Relaxed structures from a DFT study of C on Si's site next to N on C's site in SiC (P63mc); 4H polytype, on the Si site with 4 C at 1.88 to 1.89 Å and the C site with 4 Si at 1.88 to 1.90 Å

They can include metastable forms, forms that only their symmetry keeps from distorting, and reference structures, such as a clean host or a free molecule. Many lattices were held, and may come from another functional. Learned potentials proposed many of the starting structures, and made any amorphous part.

A supercell with the defect (80 C, 1 N and 79 Si atoms, charge +1), relaxed in r2SCAN:
160
Lattice="-6.1558 10.6622 0 7.6948 -2.6655 -10.0772 -12.3116 -5.3311 0" pbc="T T T"
Si -3.069 -5.329 -10.074
Si -1.531 -2.664 -10.071
Si -6.153 0.003 -10.074
Si -3.073 0.006 -10.072
Si 0.005 0.001 -10.075
Si -7.709 2.653 -10.07
Si -0.023 -5.373 -10.045
Si 1.58 -2.71 -10.049
Si -4.664 2.663 -10.045
Si -1.557 2.722 -10.05
C -3.463 5.107 -9.914
C -3.142 5.293 -8.425
C -6.157 -5.331 -8.19
C -3.084 -5.33 -8.184
C -7.695 -2.668 -8.189
C -4.618 -2.666 -8.185
C -1.544 -2.667 -8.184
C 1.527 -2.666 -8.185
C 4.617 -2.692 -8.233
C -9.239 -0.002 -8.19
C -6.161 -0.006 -8.184
C -3.083 -0.004 -8.185
C -0.003 -0.002 -8.19
C 3.077 -0.005 -8.195
C -4.637 2.648 -8.173
C -10.774 2.667 -8.193
C -7.702 2.661 -8.178
C -1.545 2.655 -8.186
C 1.534 2.665 -8.196
C -6.18 5.322 -8.173
C -0.025 5.345 -8.235
Si -4.622 -6.219 -7.555
Si -6.156 -3.554 -7.55
Si -0.013 -3.554 -7.551
Si -7.701 -0.895 -7.552
Si -1.542 -0.889 -7.554
Si 1.537 -0.885 -7.56
Si 4.615 -0.898 -7.573
Si -9.243 1.772 -7.554
Si -3.085 1.765 -7.551
Si 0.002 1.774 -7.56
Si 3.079 1.776 -7.56
Si -4.667 4.413 -7.562
Si -1.564 4.436 -7.634
Si 1.525 4.443 -7.576
Si -3.096 7.091 -7.633
Si -0.002 7.108 -7.572
Si -3.083 -3.554 -7.55
Si -4.622 -0.893 -7.549
Si -6.176 1.758 -7.536
Si -7.721 4.435 -7.537
C -7.693 -6.224 -5.672
C -9.23 -3.553 -5.661
C -3.077 -3.552 -5.652
C -10.783 -0.886 -5.679
C -7.698 -0.892 -5.654
C -4.617 -0.887 -5.652
C -1.538 -0.887 -5.662
C 1.54 -0.89 -5.67
C -12.311 1.779 -5.68
C -9.239 1.775 -5.66
C -3.081 1.775 -5.663
C 0 1.78 -5.669
C -10.775 4.445 -5.656
C -4.617 4.443 -5.678
C -1.56 4.455 -5.721
C -6.159 7.107 -5.663
C -3.078 7.087 -5.72
C -6.148 -3.549 -5.647
C -6.164 1.766 -5.64
C -7.708 4.442 -5.64
Si -1.541 2.675 -5.061
Si -3.079 5.332 -5.055
Si -0.01 5.334 -5.064
Si -4.611 7.991 -5.061
Si -1.54 7.989 -5.062
Si -6.153 -5.328 -5.031
Si -7.689 -2.666 -5.026
Si -4.604 -2.658 -5.024
Si -1.537 -2.662 -5.036
Si -9.24 -0.001 -5.041
Si -6.159 -0.016 -5.015
Si -3.074 0.001 -5.035
Si 0.003 0.002 -5.043
Si 3.08 -0.002 -5.045
Si -10.775 2.666 -5.04
Si -7.704 2.66 -5.023
Si -4.618 2.659 -5.038
Si 1.541 2.669 -5.045
Si -9.249 5.339 -5.016
Si -6.163 5.333 -5.038
C -9.231 -5.333 -3.155
C -10.762 -2.661 -3.154
C -12.313 0.003 -3.169
C -9.233 -0.002 -3.15
C 0.01 0.005 -3.157
C -13.847 2.667 -3.166
C -10.773 2.669 -3.151
C -1.531 2.679 -3.169
C -3.076 5.332 -3.165
C -4.603 7.992 -3.168
C -7.675 -2.669 -3.124
C -4.572 -2.641 -3.118
C -6.151 -0.029 -3.107
C -3.066 0.01 -3.147
C -7.701 2.661 -3.135
C -4.617 2.664 -3.149
C -12.305 5.346 -3.128
C -9.255 5.349 -3.107
C -6.157 5.33 -3.15
C -7.68 8.001 -3.146
Si -10.765 -4.439 -2.524
Si -7.702 -4.45 -2.514
Si -12.302 -1.769 -2.528
Si -9.222 -1.776 -2.52
Si -6.114 -1.821 -2.476
Si -3.026 -1.748 -2.496
Si -13.847 0.89 -2.529
Si -10.772 0.889 -2.526
Si -7.693 0.877 -2.509
Si -4.61 0.883 -2.519
Si -1.522 0.905 -2.529
Si -15.383 3.551 -2.527
Si -12.307 3.559 -2.525
Si -9.241 3.561 -2.509
Si -6.157 3.552 -2.519
Si -3.072 3.556 -2.527
Si -7.695 6.226 -2.519
Si -4.613 6.219 -2.527
Si -10.79 6.275 -2.477
Si -6.132 8.89 -2.529
N -2.849 -1.645 -0.727
C -10.762 -4.435 -0.627
C -12.293 -1.765 -0.63
C -9.205 -1.774 -0.622
C -13.842 0.894 -0.63
C -10.761 0.895 -0.626
C -7.668 0.856 -0.616
C -4.593 0.851 -0.627
C -1.513 0.916 -0.634
C -15.38 3.55 -0.627
C -12.297 3.572 -0.625
C -9.247 3.592 -0.616
C -6.154 3.552 -0.625
C -3.071 3.553 -0.631
C -13.869 6.206 -0.615
C -4.617 6.219 -0.63
C -7.714 6.257 -0.628
C -6.12 8.894 -0.634
C -5.999 -1.94 -0.507
C -10.834 6.434 -0.507
Si -12.297 -5.32 -0.007
Si -13.835 -2.652 -0.003
Si -12.303 0.007 0.001
Si -3.027 -0.009 -0.042
Si -16.916 2.663 -0.003
Si -4.609 2.656 -0.003
Si -6.161 5.339 -0.004
Si -3.076 5.332 -0.003
Si -7.678 8.045 -0.043
